Relaxed structures from a DFT study of a Si vacancy near the interface of SiO2 on Si0.75Ge0.25(001) strained to Si

They can include metastable forms and reference structures, such as a clean host or a free molecule. Learned potentials proposed many of the starting structures, and made any amorphous part.

A periodic cell (Ge40H12O138Si225, charge +1, net moment 1 μB), relaxed in HSE06:
415
Lattice="10.8886 10.8886 0 -10.8886 10.8886 0 0.5327 0.1803 30.2467" pbc="T T T"
O 2.371 8.664 0.04
O -8.105 8.204 0.144
O -2.565 2.725 0.239
O -2.462 13.483 0.25
Si 3.735 9.475 0.55
H 2.209 13.683 0.481
Si -6.986 9.313 0.636
Si 1.629 18.011 0.614
Si 1.286 1.278 0.702
Si -4.253 6.565 0.712
Si 7.395 7.39 0.747
Si 9.118 9.112 0.742
Si -6.318 14.872 0.674
Si -1.471 3.811 0.84
Si -3.395 12.227 0.767
Si 1.468 12.452 0.797
Si 7.268 12.463 0.778
Si -1.443 14.649 0.834
Si 4.49 15.075 0.755
Si 5.438 8.231 1.817
Si 2.799 16.337 1.876
Si -2.607 16.401 1.938
Si 2.993 5.211 1.959
Si -2.681 5.424 2.042
Si -5.437 8.126 1.987
Si -0.36 8.775 1.981
Si -8.078 10.922 1.977
Si 0.062 19.098 1.979
Si 0.041 2.613 2.142
Si -2.219 10.571 2.093
Si 8.276 10.847 2.105
Si 2.79 11.006 2.059
Si -5.032 13.472 2.065
Si 5.72 13.649 2.123
Si -0.01 13.497 2.233
Si 4.173 6.8 3.229
Si -1.302 6.948 3.239
Si 1.506 4.02 3.318
Si -3.93 9.455 3.299
Si 6.768 9.539 3.33
Si -9.44 9.552 3.347
Si -6.654 12.267 3.304
Si 1.488 14.949 3.331
Si 1.396 9.613 3.364
Si 4.206 12.325 3.384
Si -3.886 15.011 3.39
Si -1.227 17.679 3.353
Si 4.115 17.665 3.365
Si -3.908 4.099 3.534
Si 9.603 12.18 3.504
Si -1.3 12.15 3.58
Ge 0.097 5.479 4.607
Si 2.808 8.176 4.62
Si 8.239 8.183 4.657
Ge -5.333 10.841 4.685
Si -8.009 13.606 4.717
Ge -5.369 16.34 4.703
Si 2.802 19.07 4.718
Si -2.569 2.714 4.843
Si -2.628 8.159 4.757
Ge 5.507 10.904 4.787
Si -2.597 13.646 4.809
Si 2.862 13.675 4.755
Ge 0.119 16.307 4.752
Ge 5.5 16.34 4.8
Ge 0.107 21.72 4.83
Ge 0.134 10.873 4.921
Si -1.21 4.106 6.124
Ge 1.481 6.829 6.084
Si -6.708 9.496 6.112
Si 4.119 9.499 6.105
Ge -3.986 12.258 6.147
Si -6.712 14.971 6.122
Ge -3.962 17.72 6.126
Si -1.32 20.362 6.145
Ge -3.968 6.825 6.195
Si -1.293 9.484 6.196
Ge -9.373 12.261 6.158
Ge 1.528 12.316 6.215
Ge 6.916 12.266 6.208
Si -1.227 14.946 6.181
Si 4.167 14.977 6.203
Ge 1.484 17.713 6.165
Si 0.126 2.753 7.523
Si -2.577 5.413 7.523
Si 2.838 5.442 7.499
Si 0.094 8.148 7.523
Si -5.366 8.2 7.547
Si 5.513 8.193 7.497
Si -8.028 10.857 7.519
Si -2.615 10.882 7.548
Si 2.851 10.864 7.543
Si -5.365 13.633 7.514
Si -2.595 16.316 7.508
Si 0.062 19.052 7.524
Si 8.285 10.861 7.553
Si 0.111 13.637 7.59
Si 5.535 13.639 7.563
Si 2.842 16.342 7.572
Si 1.508 4.071 8.878
Si -1.25 6.791 8.879
Si 4.172 6.831 8.872
Si -3.984 9.536 8.901
Si 1.467 9.504 8.873
Si 6.894 9.517 8.883
Si -6.719 12.275 8.858
Si -1.273 12.262 8.913
Si 4.179 12.263 8.882
Si 9.63 12.274 8.882
Si -3.953 14.955 8.864
Si 1.499 14.966 8.922
Si 6.951 14.959 8.895
Si -1.268 17.683 8.878
Si 4.182 17.728 8.921
Si 1.469 20.393 8.859
Ge 5.554 5.434 10.248
Si -2.606 8.158 10.22
Si 8.267 8.155 10.219
Ge 0.113 5.407 10.262
Si 2.835 8.193 10.265
Ge -5.376 10.923 10.264
Ge 0.096 10.857 10.276
Ge 5.525 10.907 10.271
Si -8.02 13.628 10.26
Si -2.612 13.636 10.285
Si 2.871 13.62 10.277
Si 8.293 13.624 10.289
Ge 0.096 16.311 10.277
Ge 5.571 16.328 10.277
Si 2.822 19.091 10.279
Ge 0.106 21.761 10.259
Si -1.299 9.474 11.632
Si 9.589 9.481 11.612
Si -1.241 4.063 11.686
Ge -3.925 6.829 11.693
Ge 1.506 6.792 11.674
Ge 6.949 6.817 11.681
Si -6.743 9.576 11.665
Si 4.151 9.564 11.665
Ge 1.517 12.249 11.671
Ge -9.367 12.257 11.664
Ge -4.013 12.311 11.705
Ge 6.889 12.298 11.709
Si -6.678 14.959 11.668
Si -1.254 14.957 11.688
Si 4.217 14.954 11.678
Ge 1.495 17.687 11.686
Si 0.138 2.717 13.03
Si 0.041 8.114 13.003
Si -5.355 8.241 12.98
Si 5.536 8.232 12.98
Si -2.67 10.822 12.973
Si 8.23 10.814 12.982
Si 0.13 13.605 13.025
Si 0.027 19.013 13.003
Si -2.561 5.425 13.083
Si 2.911 5.426 13.058
Si -8.043 10.905 13.123
Si 2.848 10.897 13.122
Si -2.574 16.315 13.083
Si 2.908 16.313 13.055
Si -5.372 13.683 13.155
Si 5.525 13.673 13.156
Si -1.291 12.179 14.235
Si 9.61 12.175 14.241
Si 1.416 9.437 14.313
Si 1.411 20.33 14.309
Si 1.547 4.049 14.385
Si 4.256 6.887 14.36
Si -4.025 9.531 14.404
Si 6.87 9.516 14.407
Si 1.544 14.933 14.379
Si 4.252 17.775 14.353
Si -1.254 6.802 14.477
Si -6.724 12.312 14.544
Si 4.168 12.304 14.544
Si -3.926 15.024 14.493
Si 6.97 15.02 14.488
Si -1.267 17.695 14.476
Si 0.001 10.765 15.577
Si 10.893 10.758 15.59
Si 2.806 8.162 15.695
Si -2.525 13.537 15.68
Si 8.371 13.534 15.68
Si 2.798 19.049 15.688
Ge 0.198 5.41 15.785
Ge -5.126 5.75 15.823
Ge 5.768 5.756 15.836
Si -2.634 8.223 15.776
Si 8.244 8.21 15.8
Ge 0.194 16.3 15.771
Si 3.01 2.977 15.927
Ge -5.319 10.924 15.885
Ge 5.572 10.909 15.882
Si 3.007 13.861 15.922
O 1.06 0.878 16.328
O 1.052 11.789 16.302
Si -0.826 14.52 16.948
Si -0.816 3.619 16.951
Si 4.199 4.608 17.061
Si 1.808 6.573 17.095
Si -6.935 9.616 17.077
Si 3.959 9.614 17.093
Si -1.49 9.763 17.065
Si 9.398 9.751 17.074
Si 7.289 12.049 17.123
Si -3.602 12.061 17.137
Si 4.195 15.493 17.059
Si 1.799 17.458 17.089
Si 0.808 2.022 17.446
O 2.313 2.638 17.427
Si 0.8 12.919 17.434
O 2.307 13.53 17.422
Ge -3.956 7.188 17.475
Ge 6.926 7.181 17.52
O 3.015 5.604 17.626
O -2.531 10.914 17.622
O 8.36 10.908 17.622
O 3.011 16.493 17.617
H -7.866 10.54 17.779
H 3.023 10.55 17.772
H -1.254 4 18.305
O -5.872 14.874 18.321
H -1.276 14.913 18.294
O 5.002 14.867 18.324
O 1.096 7.226 18.401
O -0.908 8.966 18.374
O -4.088 12.921 18.436
O 6.785 12.907 18.414
O 1.075 18.093 18.397
O -0.912 19.848 18.388
Si -5.545 8.582 18.593
Si 5.327 8.572 18.631
O 0.334 1.281 18.799
O 0.322 12.16 18.776
O -3.352 4.479 19.098
O -1.297 6.421 19.145
Si -0.265 7.681 19.129
Si -4.584 14.309 19.102
Si 6.309 14.301 19.076
Si -0.266 18.566 19.148
O -3.357 15.376 19.171
O -1.311 17.318 19.211
Si -2.874 6.024 19.334
O -4.959 9.88 19.431
Si -2.886 16.921 19.415
O 5.931 9.856 19.475
O -6.105 7.552 19.748
O 4.744 7.548 19.783
Si 0.041 1.262 20.38
Si 0.047 12.157 20.36
O 0.142 8.155 20.619
O -5.085 14.027 20.594
O 5.852 14.017 20.584
O 0.177 19.049 20.623
O -1.542 12.106 20.718
O 9.337 12.066 20.72
O -3.121 6.313 20.923
Si -5.246 10.438 20.927
O 0.701 10.79 20.949
O 0.696 13.506 20.936
O 0.656 2.614 20.982
Si 5.652 10.411 20.974
O -10.174 10.794 20.969
O -6.248 11.698 20.995
O 4.68 11.693 21.037
O -3.13 17.214 21.009
O -7.648 13.862 21.319
O 3.285 13.864 21.269
Si -6.286 7.697 21.353
Si 4.567 7.681 21.391
O -3.846 10.932 21.535
Si -6.18 13.242 21.473
Si 4.749 13.249 21.469
Si 0.034 9.452 21.574
O 7.059 10.873 21.593
Si 0.067 20.335 21.591
O 1.578 4.974 21.718
O 1.643 15.86 21.688
O 3.088 18.159 21.709
O 3.054 7.256 21.76
O -5.94 9.229 21.76
O 4.927 9.212 21.797
O -1.544 9.732 21.82
Si 8.615 11.133 21.84
Si -2.291 11.165 21.813
Si 1.814 14.239 21.828
Si 1.769 3.355 21.874
O 9.378 9.709 21.856
O -5.307 6.728 22.185
O 5.536 6.7 22.22
Si -3.822 6.139 22.372
Si -3.863 17.021 22.448
Si 2.342 6.083 22.61
Si 2.407 16.977 22.568
O -3.87 4.596 22.877
O -3.915 15.467 22.916
O 0.762 9.17 22.976
O -5.634 13.392 22.99
O 5.27 13.443 22.991
O 0.814 20.042 22.983
O 8.785 11.846 23.271
O -2.142 11.852 23.258
O 1.564 13.712 23.33
O 1.51 2.837 23.381
O 3.468 5.24 23.41
O 3.577 16.187 23.359
O -3.08 7.01 23.521
O 1.379 6.742 23.72
O 1.452 17.607 23.697
O -3.187 17.872 23.656
Si -4.676 14.375 23.847
Si 6.26 14.409 23.828
H 1.924 3.276 24.125
H 2 14.14 24.071
Si 0.695 8.122 24.195
Si 0.703 18.954 24.162
O -0.817 18.559 24.421
O -0.818 7.786 24.577
Si -2.744 12.119 24.718
Si 8.181 12.133 24.726
O -3.645 13.457 24.682
O 7.275 13.471 24.66
Si 3.947 5.122 24.935
Si -2.276 7.238 24.899
O -5.578 15.164 24.933
O 5.393 15.235 24.924
Si 4.003 16.043 24.895
Si -2.248 18.111 24.953
O -3.628 10.829 25.186
O 7.316 10.841 25.217
H 3.4 10.313 25.329
O 4.19 6.584 25.549
O 1.406 8.76 25.485
O 1.338 19.551 25.503
O 2.801 15.176 25.554
O 4.169 17.474 25.614
O 2.742 4.344 25.693
O -2.193 5.803 25.673
O -1.48 12.377 25.691
O 9.438 12.417 25.705
O -2.127 16.707 25.769
O -2.957 8.345 25.875
O 8.138 8.419 25.946
O 5.642 8.763 25.932
O -5.445 8.9 25.956
Si -3.973 9.574 26.149
H -8.085 10.649 26.078
Si 7.022 9.575 26.188
Si 2.537 9.604 26.275
O 0.862 13.631 26.391
O 0.758 2.88 26.566
Si 4.687 7.659 26.641
Si -8.768 9.483 26.645
Si -6.328 7.741 26.668
Si -0.629 13.126 26.827
Si -0.726 2.309 26.908
Si 2.104 14.544 26.859
Si 2.07 3.707 27.013
Si -1.884 5.229 27.148
O 3.405 8.514 27.15
O -1.625 3.632 27.237
O 1.866 10.721 27.239
O -1.445 14.483 27.223
Si -1.88 16.053 27.227
O -7.652 8.448 27.261
O -7.747 13.563 27.647
O 3.239 13.683 27.62
O -0.62 6.05 27.737
O -3.928 10.145 27.67
O 6.919 10.213 27.688
O -5.552 15.014 27.695
O 5.422 15.218 27.704
O 5.438 6.811 27.815
O 1.651 15.736 27.83
O 1.065 20.878 27.764
O -5.469 6.985 27.859
O 5.483 12.477 27.95
O -0.372 11.981 27.969
O -5.476 12.304 28.015
O -0.703 16.917 27.956
O 1.734 4.903 28.059
O -3.184 5.564 28.066
O 10.322 12.107 28.102
O -3.248 16.204 28.062
Si 4.703 13.853 28.242
Si -4.751 5.626 28.324
Si -6.272 13.685 28.289
Si -4.82 16.303 28.366
Si 0.89 11.075 28.476
Si -4.687 11.082 28.747
Si 6.146 11.195 28.715
Si 0.546 5.712 28.812
Si 11.004 10.796 28.79
Si 0.581 16.431 28.811
O 0.535 9.633 29.145
O 9.905 9.778 29.419
O 1.095 7.063 29.502
O 4.998 10.361 29.502
O 1.359 17.639 29.542
H -3.166 18.205 29.549
O -5.743 10.167 29.571
O 1.615 11.954 29.609
O -3.577 11.716 29.726
O 7.198 11.841 29.746
H -3.099 7.4 29.784
O 4.652 14.201 29.82
O -0.107 4.707 29.888
O -6.392 13.936 29.882
O 0.058 15.338 29.871
H 2.388 2.415 29.998
O -5.038 16.183 29.976
O -4.848 5.581 30.063
Si 1.281 8.559 30.137
O -9.924 11.259 30.078

A periodic cell (Ge40H12O138Si225), relaxed in HSE06:
415
Lattice="10.8886 10.8886 0 -10.8886 10.8886 0 0.5327 0.1803 30.2467" pbc="T T T"
O 2.363 8.706 0
O -8.109 8.203 0.152
O -2.549 2.727 0.251
O -2.47 13.487 0.26
Si 3.736 9.468 0.549
H 2.22 13.685 0.521
Si -6.993 9.318 0.647
Si 1.624 18.014 0.624
Si 1.273 1.279 0.708
Si -4.249 6.566 0.725
Si 9.104 9.107 0.748
Si -6.428 14.962 0.717
Si -1.453 3.818 0.845
Si 7.377 7.389 0.759
Si -3.426 12.249 0.79
Si 1.469 12.453 0.81
Si 7.279 12.468 0.782
Si -1.455 14.653 0.844
Si 4.487 15.074 0.765
Si 2.769 5.412 1.716
Si 5.412 8.204 1.836
Si 2.796 16.338 1.884
Si -2.621 16.4 1.948
Si -2.672 5.424 2.048
Si -5.436 8.13 1.993
Si -0.352 8.76 1.985
Si -8.082 10.93 1.983
Si -5.081 13.517 2.04
Si 0.054 19.1 1.986
Si -2.225 10.578 2.084
Si 8.275 10.846 2.112
Si 2.788 10.995 2.062
Si 5.722 13.647 2.127
Si 0.074 2.646 2.156
Si -0.017 13.498 2.238
Si 4.114 6.713 3.168
Si -1.281 6.936 3.245
Si 1.599 4.069 3.257
Si -3.924 9.458 3.303
Si 6.76 9.528 3.324
Si -9.442 9.555 3.349
Si -6.656 12.282 3.306
Si 1.484 14.947 3.336
Si 1.404 9.592 3.367
Si 4.206 12.318 3.384
Si -3.907 15.008 3.394
Si -1.234 17.678 3.356
Si 4.116 17.666 3.369
Si -3.903 4.098 3.536
Si 9.617 12.193 3.489
Si -1.305 12.145 3.582
Ge 0.131 5.445 4.583
Si 2.832 8.143 4.595
Ge 5.498 5.469 4.686
Si 8.232 8.181 4.661
Ge -5.338 10.845 4.678
Si -8.021 13.622 4.707
Si 2.801 19.072 4.72
Si -2.561 2.711 4.841
Si -2.619 8.153 4.752
Ge 5.507 10.896 4.787
Si -2.604 13.647 4.802
Si 2.863 13.672 4.755
Ge 0.115 16.307 4.754
Ge 5.503 16.338 4.8
Ge 0.107 21.728 4.83
Ge 0.138 10.865 4.912
Si -1.195 4.106 6.114
Ge 1.484 6.822 6.068
Si -6.706 9.499 6.111
Si 4.117 9.482 6.094
Ge -3.988 12.256 6.144
Si -6.705 14.968 6.114
Ge -3.971 17.708 6.119
Si -1.32 20.364 6.14
Ge -3.962 6.824 6.193
Si -1.289 9.48 6.194
Ge -9.363 12.267 6.152
Ge 1.527 12.308 6.211
Ge 6.919 12.263 6.201
Si -1.232 14.942 6.18
Si 4.169 14.975 6.202
Ge 1.483 17.712 6.164
Si 0.128 2.749 7.52
Si -2.569 5.407 7.515
Si 2.841 5.439 7.49
Si 0.101 8.141 7.514
Si -5.364 8.198 7.543
Si 5.517 8.19 7.493
Si -8.03 10.857 7.517
Si -2.614 10.88 7.543
Si 2.855 10.855 7.534
Si -5.365 13.633 7.511
Si -2.596 16.318 7.506
Si 0.062 19.053 7.523
Si 8.286 10.86 7.551
Si 0.111 13.634 7.584
Si 5.539 13.635 7.559
Si 2.842 16.341 7.57
Si 1.512 4.07 8.872
Si -1.246 6.789 8.873
Si 4.172 6.828 8.866
Si -3.982 9.534 8.898
Si 1.469 9.499 8.867
Si 6.894 9.514 8.879
Si -6.717 12.273 8.854
Si -1.273 12.26 8.909
Si 4.18 12.258 8.875
Si 9.632 12.273 8.879
Si -3.951 14.953 8.861
Si 1.499 14.963 8.919
Si 6.956 14.957 8.889
Si -1.267 17.681 8.876
Si 4.184 17.727 8.919
Si 1.471 20.39 8.858
Ge 5.555 5.433 10.243
Si -2.603 8.155 10.216
Si 8.269 8.154 10.217
Ge 0.115 5.404 10.257
Si 2.837 8.191 10.26
Ge -5.375 10.921 10.261
Ge 0.098 10.854 10.27
Ge 5.527 10.905 10.267
Si -8.018 13.627 10.256
Si -2.61 13.636 10.283
Si 2.873 13.617 10.271
Si 8.295 13.622 10.287
Ge 0.098 16.31 10.274
Ge 5.574 16.325 10.271
Si 2.823 19.088 10.278
Ge 0.107 21.759 10.257
Si -1.297 9.472 11.628
Si 9.591 9.48 11.611
Si -1.239 4.063 11.683
Ge -3.923 6.827 11.689
Ge 1.506 6.79 11.671
Ge 6.949 6.815 11.677
Si -6.742 9.575 11.664
Si 4.151 9.563 11.662
Ge 1.518 12.247 11.666
Ge -9.366 12.256 11.661
Ge -4.01 12.309 11.702
Ge 6.89 12.296 11.706
Si -6.676 14.958 11.665
Si -1.252 14.955 11.686
Si 4.219 14.952 11.673
Ge 1.497 17.684 11.686
Si 0.14 2.716 13.028
Si 0.042 8.113 13.001
Si -5.354 8.239 12.978
Si 5.537 8.231 12.978
Si -2.667 10.821 12.971
Si 8.232 10.813 12.981
Si 0.132 13.604 13.023
Si 0.029 19.011 13.002
Si -2.56 5.424 13.08
Si 2.912 5.425 13.055
Si -8.042 10.905 13.121
Si 2.85 10.896 13.119
Si -2.573 16.314 13.081
Si 2.91 16.31 13.054
Si -5.371 13.682 13.151
Si 5.526 13.672 13.154
Si -1.288 12.178 14.233
Si 9.612 12.175 14.239
Si 1.417 9.437 14.312
Si 1.412 20.331 14.309
Si 1.548 4.049 14.383
Si 4.256 6.887 14.358
Si -4.023 9.53 14.401
Si 6.87 9.515 14.405
Si 1.546 14.932 14.378
Si 4.253 17.774 14.352
Si -1.253 6.801 14.474
Si -6.723 12.312 14.541
Si 4.168 12.303 14.542
Si -3.925 15.024 14.491
Si 6.971 15.02 14.486
Si -1.266 17.694 14.475
Si 0.002 10.764 15.578
Si 10.893 10.758 15.589
Si 2.805 8.161 15.694
Si -2.523 13.537 15.678
Si 8.372 13.534 15.678
Si 2.799 19.048 15.687
Ge 0.199 5.41 15.784
Ge -5.125 5.749 15.823
Ge 5.767 5.755 15.834
Si -2.635 8.222 15.775
Si 8.243 8.209 15.8
Ge 0.196 16.299 15.77
Si 3.01 2.976 15.925
Ge -5.317 10.924 15.881
Ge 5.573 10.909 15.881
Si 3.008 13.86 15.922
O 1.059 0.873 16.337
O 1.051 11.782 16.313
Si -0.816 3.619 16.95
Si -0.825 14.519 16.947
Si 4.199 4.608 17.059
Si 1.808 6.573 17.095
Si -6.933 9.617 17.074
Si 3.96 9.613 17.091
Si -1.491 9.761 17.063
Si 9.397 9.751 17.072
Si -3.601 12.061 17.135
Si 7.29 12.05 17.122
Si 4.195 15.493 17.057
Si 1.8 17.458 17.088
Si 0.809 2.024 17.448
O 2.314 2.638 17.426
Si 0.799 12.919 17.438
O 2.306 13.53 17.424
Ge -3.958 7.189 17.476
Ge 6.924 7.181 17.52
O 3.015 5.604 17.627
O -2.53 10.913 17.622
O 8.36 10.908 17.624
O 3.011 16.492 17.618
H -7.864 10.541 17.776
H 3.025 10.547 17.774
H -1.255 4.001 18.303
O -5.873 14.874 18.321
H -1.275 14.912 18.293
O 5.003 14.868 18.325
O 1.096 7.225 18.403
O -0.907 8.966 18.374
O -4.087 12.921 18.434
O 6.788 12.909 18.415
O 1.075 18.092 18.398
O -0.912 19.848 18.387
Si -5.547 8.585 18.592
Si 5.325 8.572 18.631
O 0.337 1.291 18.806
O 0.325 12.169 18.787
O -3.352 4.482 19.102
O -1.298 6.423 19.149
Si -0.264 7.682 19.13
Si -4.583 14.309 19.1
Si 6.31 14.303 19.076
Si -0.267 18.567 19.147
O -3.356 15.376 19.172
O -1.312 17.319 19.213
Si -2.875 6.027 19.339
O -4.96 9.88 19.434
Si -2.888 16.923 19.416
O 5.928 9.859 19.474
O -6.115 7.557 19.745
O 4.741 7.552 19.786
Si 0.043 1.268 20.386
Si 0.046 12.16 20.37
O 0.142 8.157 20.62
O -5.082 14.025 20.593
O 5.853 14.02 20.584
O 0.175 19.052 20.623
O -1.544 12.109 20.725
O 9.338 12.073 20.723
O -3.12 6.315 20.929
Si -5.249 10.44 20.929
O 0.659 2.616 20.993
Si 5.649 10.417 20.972
O -10.176 10.796 20.971
O 0.697 10.791 20.957
O -6.25 11.7 20.996
O 4.677 11.699 21.034
O 0.695 13.505 20.954
O -3.132 17.213 21.011
O -7.646 13.868 21.316
O 3.285 13.872 21.271
Si -6.293 7.699 21.351
Si 4.565 7.687 21.395
O -3.849 10.935 21.538
Si -6.179 13.245 21.474
Si 4.748 13.254 21.469
Si 0.028 9.451 21.578
O 7.056 10.881 21.589
Si 0.063 20.337 21.591
O 1.581 4.978 21.728
O 1.637 15.86 21.707
O 3.082 18.159 21.709
O 3.053 7.262 21.765
O -5.945 9.23 21.76
O 4.924 9.22 21.797
O -1.551 9.73 21.816
O 9.372 9.712 21.85
Si 8.612 11.138 21.84
Si -2.295 11.166 21.818
Si 1.817 14.24 21.841
Si 1.775 3.359 21.882
O -5.313 6.728 22.177
O 5.538 6.711 22.222
Si -3.827 6.144 22.376
Si -3.863 17.026 22.452
Si 2.345 6.089 22.62
Si 2.405 16.982 22.58
O -3.875 4.602 22.882
O -3.921 15.472 22.919
O 0.749 9.167 22.983
O -5.635 13.395 22.99
O 5.27 13.445 22.991
O 0.805 20.045 22.985
O -2.142 11.847 23.264
O 8.782 11.846 23.272
O 1.58 13.705 23.342
O 1.526 2.837 23.388
O 3.474 5.25 23.417
O 3.578 16.194 23.368
O -3.097 7.022 23.526
O 1.378 6.747 23.726
O 1.455 17.619 23.708
O -3.181 17.875 23.656
Si 6.258 14.411 23.833
Si -4.68 14.378 23.851
H 1.929 3.282 24.137
H 2.001 14.142 24.086
Si 0.684 8.121 24.205
Si 0.701 18.964 24.172
O -0.817 18.562 24.434
O -0.829 7.774 24.578
Si -2.745 12.121 24.724
Si 8.179 12.132 24.729
O -3.644 13.46 24.678
O 7.276 13.473 24.659
Si 3.943 5.123 24.946
Si -2.292 7.241 24.908
O -5.582 15.162 24.938
O 5.387 15.231 24.929
Si 4 16.045 24.906
Si -2.252 18.115 24.961
O -3.634 10.833 25.187
O 7.306 10.843 25.212
H 3.38 10.318 25.337
O 1.39 8.763 25.494
O 1.337 19.573 25.505
O 4.187 6.584 25.561
O 2.792 15.183 25.558
O 4.172 17.475 25.623
O 2.73 4.342 25.686
O -2.225 5.802 25.672
O -1.483 12.383 25.695
O 9.436 12.41 25.706
O -2.136 16.713 25.778
O -2.962 8.356 25.883
O 8.132 8.428 25.944
O 5.634 8.768 25.936
O -5.45 8.903 25.964
H -8.082 10.658 26.104
Si -3.982 9.585 26.16
Si 7.013 9.581 26.191
Si 2.521 9.607 26.288
O 0.854 13.641 26.396
O 0.75 2.88 26.569
Si -6.33 7.743 26.68
Si 4.682 7.662 26.653
Si -8.771 9.49 26.663
Si -0.636 13.135 26.837
Si -0.732 2.306 26.913
Si 2.098 14.549 26.868
Si 2.063 3.711 27.016
Si -1.896 5.223 27.144
O -1.643 3.624 27.227
O 3.397 8.517 27.151
O -1.457 14.49 27.225
Si -1.892 16.061 27.241
O -7.659 8.444 27.267
O 1.849 10.721 27.251
O -7.751 13.573 27.646
O 3.237 13.687 27.618
O -0.624 6.041 27.707
O -3.945 10.17 27.673
O 6.92 10.225 27.686
O -5.564 15.033 27.71
O 5.415 15.225 27.709
O 5.441 6.826 27.824
O 1.646 15.74 27.84
O 1.061 20.879 27.78
O -5.47 6.989 27.868
O 1.725 4.912 28.048
O -0.379 11.995 27.978
O 5.482 12.483 27.951
O -0.707 16.921 27.96
O -3.188 5.562 28.072
O 10.316 12.102 28.105
O -5.491 12.33 28.055
O -3.257 16.213 28.073
Si 4.7 13.857 28.248
Si -4.754 5.628 28.337
Si -6.29 13.715 28.326
Si -4.83 16.316 28.397
Si 0.882 11.091 28.495
Si 6.152 11.206 28.722
Si 0.538 5.727 28.799
Si 10.99 10.792 28.806
Si -4.7 11.1 28.766
Si 0.574 16.434 28.822
O 0.515 9.666 29.18
O 1.061 7.106 29.438
O 9.889 9.768 29.419
O 5.012 10.371 29.512
O 1.356 17.641 29.55
O -5.75 10.166 29.577
O 1.622 11.99 29.603
H -3.162 18.206 29.558
O -3.581 11.716 29.741
O 7.211 11.861 29.737
H -3.1 7.398 29.793
O 4.648 14.205 29.824
O -0.13 4.729 29.872
O -6.439 13.989 29.903
O 0.048 15.341 29.877
H 2.376 2.378 29.97
O -5.043 16.205 29.997
O -4.85 5.581 30.071
Si 1.279 8.564 30.137
O -9.956 11.251 30.104
